Relaxed surfaces of LaSbTe (Pnma)

Miller indices refer to the conventional cell with roughly a = 8.2 Å, b = 4.4 Å, c = 10.8 Å. A slab's termination, or an adsorbate's site, needn't be the most stable one. Unless it was free, the lattice is the bulk crystal's, which may come from another functional.

A (102) slab (12 La, 12 Sb and 12 Te atoms), relaxed in r2SCAN+rVV10 with the first 14 atoms held:
36
Lattice="4.3613 0 0 0 19.3955 0 0 0 28.6543" pbc="T T F"
Te 1.09 6.004 11.92
Sb 3.271 8.746 12.277
Sb 1.09 10.649 12.447
Te 3.271 13.391 12.805
Te 3.271 17.878 13.355
Sb 3.271 2.926 13.75
La 1.09 15.449 14.149
La 3.271 6.23 14.465
La 1.09 0.528 14.717
La 3.271 10.705 15.033
Sb 1.09 3.832 15.432
Te 1.09 8.276 15.827
Te 1.09 12.762 16.377
Sb 3.271 15.504 16.734
Sb 1.09 3.675 7.711
Sb 3.271 1.835 7.909
Te 3.271 6.634 8.446
Te 3.271 11.105 8.952
Sb 3.271 15.769 9.026
La 1.09 8.603 9.632
La 1.09 13.084 10.237
La 3.271 18.945 10.234
La 3.271 4.065 10.434
Sb 1.09 16.403 10.827
Te 1.09 1.62 11.456
Sb 1.09 17.391 16.883
Te 3.271 0.728 17.187
Sb 3.271 9.889 18.395
La 1.09 2.561 18.63
Te 3.271 5.045 18.881
La 1.09 7.4 18.867
La 3.271 13.132 18.962
La 3.271 17.575 19.504
Sb 1.09 10.416 20.196
Te 1.09 15.121 20.266
Te 1.09 0.23 20.68

A (101) slab (8 La, 8 Sb and 8 Te atoms), relaxed in r2SCAN+rVV10:
24
Lattice="4.3613 0 0 0 13.4004 0 0 0 27.7984" pbc="T T F"
Te 3.271 6.664 7.86
La 1.09 4.334 8.185
Te 1.09 1.217 9.112
Sb 3.271 10.892 9.491
La 1.09 8.159 9.912
Sb 3.271 3.347 10.38
Sb 1.09 5.135 11.226
Sb 1.09 11.068 11.408
La 3.271 0.291 11.459
Te 3.271 7.614 12.331
Te 1.09 1.74 13.539
La 3.271 4.253 13.595
La 1.09 9.148 14.203
Te 3.271 11.66 14.259
Te 1.09 5.786 15.468
La 1.09 13.11 16.339
Sb 3.271 2.333 16.39
Sb 3.271 8.266 16.572
Sb 1.09 10.053 17.418
La 3.271 5.242 17.886
Sb 1.09 2.508 18.308
Te 3.271 12.183 18.686
La 3.271 9.067 19.613
Te 1.09 6.736 19.938

A (102) slab (24 La, 24 Sb and 24 Te atoms), relaxed in r2SCAN+rVV10 with the first 28 atoms held:
72
Lattice="8.7226 0 0 0 19.3955 0 0 0 29.0116" pbc="T T F"
Sb 3.271 8.746 12.277
Sb 7.632 8.746 12.277
Sb 1.09 10.649 12.447
Sb 5.452 10.649 12.447
Te 3.271 13.391 12.805
Te 7.632 13.391 12.805
Te 3.271 17.878 13.355
Te 7.632 17.878 13.355
Sb 3.271 2.926 13.75
Sb 7.632 2.926 13.75
La 1.09 15.449 14.149
La 5.452 15.449 14.149
La 3.271 6.23 14.465
La 7.632 6.23 14.465
La 1.09 0.528 14.717
La 5.452 0.528 14.717
La 3.271 10.705 15.033
La 7.632 10.705 15.033
Sb 1.09 3.832 15.432
Sb 5.452 3.832 15.432
Te 1.09 8.276 15.827
Te 5.452 8.276 15.827
Te 1.09 12.762 16.377
Te 5.452 12.762 16.377
Sb 3.271 15.504 16.734
Sb 7.632 15.504 16.734
Sb 1.09 17.407 16.905
Sb 5.452 17.407 16.905
Sb 7.632 2.049 8.011
Sb 0.964 4.016 7.965
Sb 5.578 4.016 7.965
Te 7.632 6.369 8.314
Te 3.271 6.729 8.431
Te 7.632 11.045 8.917
Te 3.271 11.069 8.955
Sb 7.632 15.76 9.008
Sb 3.271 15.739 9.051
La 1.103 8.652 9.683
La 5.439 8.652 9.683
La 1.085 13.085 10.232
La 5.457 13.085 10.232
La 7.632 18.963 10.202
La 3.271 18.794 10.352
La 3.271 4.172 10.452
La 7.632 4.006 10.616
Sb 1.06 16.341 10.806
Sb 5.482 16.341 10.806
Te 1.169 1.591 11.353
Te 5.373 1.591 11.353
Te 1.096 6.086 12.002
Te 5.446 6.086 12.002
Te 3.271 0.685 17.193
Te 7.632 0.739 17.233
Te 3.271 5.175 18.394
Sb 3.271 9.914 18.402
Sb 7.632 9.922 18.384
La 1.17 2.64 18.624
La 5.372 2.64 18.624
La 1.077 7.443 18.874
La 5.465 7.443 18.874
Te 7.632 5.046 19.002
La 3.271 13.113 18.95
La 7.632 13.114 18.957
La 7.632 17.424 19.43
La 3.271 17.564 19.508
Sb 1.086 10.466 20.171
Sb 5.456 10.466 20.171
Te 1.109 15.155 20.282
Te 5.432 15.155 20.282
Te 0.849 0.264 20.801
Te 5.693 0.264 20.801
Sb 3.271 1.642 21.313

A (102) slab (24 La, 24 Sb and 24 Te atoms), relaxed in r2SCAN+rVV10 with the first 28 atoms held:
72
Lattice="8.7226 0 0 0 19.3955 0 0 0 29.0116" pbc="T T F"
Sb 3.271 8.746 12.277
Sb 7.632 8.746 12.277
Sb 1.09 10.649 12.447
Sb 5.452 10.649 12.447
Te 3.271 13.391 12.805
Te 7.632 13.391 12.805
Te 3.271 17.878 13.355
Te 7.632 17.878 13.355
Sb 3.271 2.926 13.75
Sb 7.632 2.926 13.75
La 1.09 15.449 14.149
La 5.452 15.449 14.149
La 3.271 6.23 14.465
La 7.632 6.23 14.465
La 1.09 0.528 14.717
La 5.452 0.528 14.717
La 3.271 10.705 15.033
La 7.632 10.705 15.033
Sb 1.09 3.832 15.432
Sb 5.452 3.832 15.432
Te 1.09 8.276 15.827
Te 5.452 8.276 15.827
Te 1.09 12.762 16.377
Te 5.452 12.762 16.377
Sb 3.271 15.504 16.734
Sb 7.632 15.504 16.734
Sb 1.09 17.407 16.905
Sb 5.452 17.407 16.905
Sb 7.632 2.049 8.001
Sb 0.937 4.045 7.958
Sb 5.605 4.045 7.958
Te 7.632 6.305 8.254
Te 3.271 6.746 8.432
Te 7.632 11.041 8.913
Te 3.271 11.075 8.955
Sb 7.632 15.757 9.004
Sb 3.271 15.735 9.053
La 1.112 8.674 9.695
La 5.43 8.674 9.695
La 1.084 13.092 10.243
La 5.458 13.092 10.243
La 7.632 18.961 10.202
La 3.271 18.785 10.356
La 3.271 4.177 10.458
La 7.632 3.993 10.622
Sb 1.056 16.348 10.809
Sb 5.486 16.348 10.809
Te 1.175 1.594 11.327
Te 5.367 1.594 11.327
Te 1.094 6.087 11.989
Te 5.448 6.087 11.989
Te 3.271 0.691 17.174
Te 7.632 0.745 17.212
Te 3.271 5.175 18.403
Sb 3.271 9.925 18.401
Sb 7.632 9.935 18.383
La 1.174 2.622 18.64
La 5.368 2.622 18.64
La 1.079 7.454 18.877
La 5.463 7.454 18.877
Te 7.632 5.058 18.963
La 3.271 13.127 18.962
La 7.632 13.126 18.975
La 7.632 17.414 19.433
La 3.271 17.647 19.547
Sb 1.084 10.467 20.166
Sb 5.458 10.467 20.166
Te 1.121 15.16 20.283
Te 5.421 15.16 20.283
Te 0.74 0.283 20.79
Te 5.802 0.283 20.79
Sb 3.271 1.532 21.251

A (210) slab (16 La, 16 Sb and 16 Te atoms), relaxed in r2SCAN+rVV10:
48
Lattice="10.6786 0 0 0 11.9005 0 0 0 25.6032" pbc="T T F"
La 9.078 0.391 8.131
La 6.94 6.341 8.131
Te 7.073 3.056 8.152
Te 8.945 9.006 8.152
Sb 0.434 3.005 8.296
Sb 4.905 8.956 8.296
Te 3.743 5.614 8.536
Sb 10.239 5.682 8.451
Te 1.596 11.565 8.536
Sb 5.779 11.632 8.451
La 3.669 2.345 8.891
La 1.67 8.295 8.891
La 9.028 3.601 10.834
La 6.989 9.551 10.834
Sb 4.914 0.25 11.157
Sb 0.425 6.2 11.157
Te 9.005 0.325 11.25
Te 7.013 6.276 11.25
Sb 5.818 2.963 11.434
Sb 10.2 8.914 11.434
Te 1.688 2.867 11.456
Te 3.652 8.818 11.456
La 3.692 5.541 11.766
La 1.647 11.491 11.766
La 6.987 0.852 13.837
La 9.031 6.802 13.837
Te 8.991 3.526 14.148
Te 7.027 9.476 14.148
Sb 4.861 3.43 14.169
Sb 0.479 9.38 14.169
Te 3.665 0.118 14.353
Sb 10.254 0.193 14.446
Te 1.674 6.068 14.353
Sb 5.764 6.144 14.446
La 1.65 2.792 14.769
La 3.689 8.742 14.769
La 7.01 4.048 16.712
La 9.008 9.998 16.712
Te 6.936 0.779 17.067
Te 9.082 6.729 17.067
Sb 0.44 0.711 17.153
Sb 4.9 6.662 17.153
Sb 10.245 3.388 17.307
Sb 5.773 9.338 17.307
La 3.739 0.052 17.472
Te 3.605 3.337 17.452
La 1.6 6.003 17.472
Te 1.734 9.287 17.452

A (001) slab (4 La, 4 Sb and 4 Te atoms), relaxed in r2SCAN+rVV10:
12
Lattice="4.3613 0 0 0 8.0956 0 0 0 24.3295" pbc="T T F"
Te 3.271 3.405 7.79
La 1.09 5.536 8.34
Sb 1.09 0.85 8.77
Sb 3.271 7.398 9.963
La 3.271 2.358 11.072
Te 1.09 4.735 11.38
Te 1.09 0.687 12.949
La 3.271 6.406 13.257
Sb 3.271 3.35 14.367
Sb 1.09 4.898 15.559
La 1.09 1.488 15.99
Te 3.271 7.453 16.54

A (102) slab (24 La, 24 Sb and 24 Te atoms), relaxed in r2SCAN+rVV10 with the first 28 atoms held:
72
Lattice="4.3613 0 0 0 38.7911 0 0 0 29.1817" pbc="T T F"
Sb 3.271 8.746 12.277
Sb 3.271 28.142 12.277
Sb 1.09 10.649 12.447
Sb 1.09 30.045 12.447
Te 3.271 13.391 12.805
Te 3.271 32.787 12.805
Te 3.271 17.878 13.355
Te 3.271 37.273 13.355
Sb 3.271 2.926 13.75
Sb 3.271 22.322 13.75
La 1.09 15.449 14.149
La 1.09 34.845 14.149
La 3.271 6.23 14.465
La 3.271 25.626 14.465
La 1.09 0.528 14.717
La 1.09 19.923 14.717
La 3.271 10.705 15.033
La 3.271 30.1 15.033
Sb 1.09 3.832 15.432
Sb 1.09 23.227 15.432
Te 1.09 8.276 15.827
Te 1.09 27.672 15.827
Te 1.09 12.762 16.377
Te 1.09 32.158 16.377
Sb 3.271 15.504 16.734
Sb 3.271 34.9 16.734
Sb 1.09 17.407 16.905
Sb 1.09 36.803 16.905
Sb 1.09 3.698 7.69
Sb 3.271 1.869 7.893
Te 3.271 6.597 8.464
Te 3.271 25.942 8.502
Te 3.271 11.07 8.916
Te 3.271 30.447 8.946
Sb 3.271 15.766 8.99
Sb 3.271 35.105 9.027
La 1.09 8.563 9.653
La 1.09 28.023 9.664
La 1.09 13.005 10.212
La 1.09 32.491 10.247
La 3.271 38.324 10.217
La 3.271 18.752 10.312
La 3.271 4.057 10.499
Te 1.09 21.129 10.457
La 3.271 23.627 10.543
Sb 1.09 16.27 10.795
Sb 1.09 35.776 10.822
Te 1.09 1.561 11.373
Te 1.09 6.038 11.983
Te 1.09 25.437 12.016
Te 3.271 0.72 17.199
Te 3.271 20.113 17.165
Te 3.271 5.197 17.809
Sb 3.271 9.773 18.36
Sb 3.271 29.279 18.386
La 1.09 21.922 18.639
La 1.09 2.701 18.682
Te 3.271 24.42 18.724
La 3.271 13.058 18.935
La 1.09 26.797 18.87
La 1.09 7.225 18.964
La 3.271 32.544 18.969
La 3.271 17.526 19.518
La 3.271 36.986 19.528
Sb 1.09 10.444 20.155
Te 1.09 15.102 20.236
Sb 1.09 29.783 20.192
Te 1.09 34.479 20.266
Te 1.09 0.161 20.718
Te 1.09 19.607 20.68
Sb 1.09 4.889 21.289
Sb 3.271 3.06 21.491
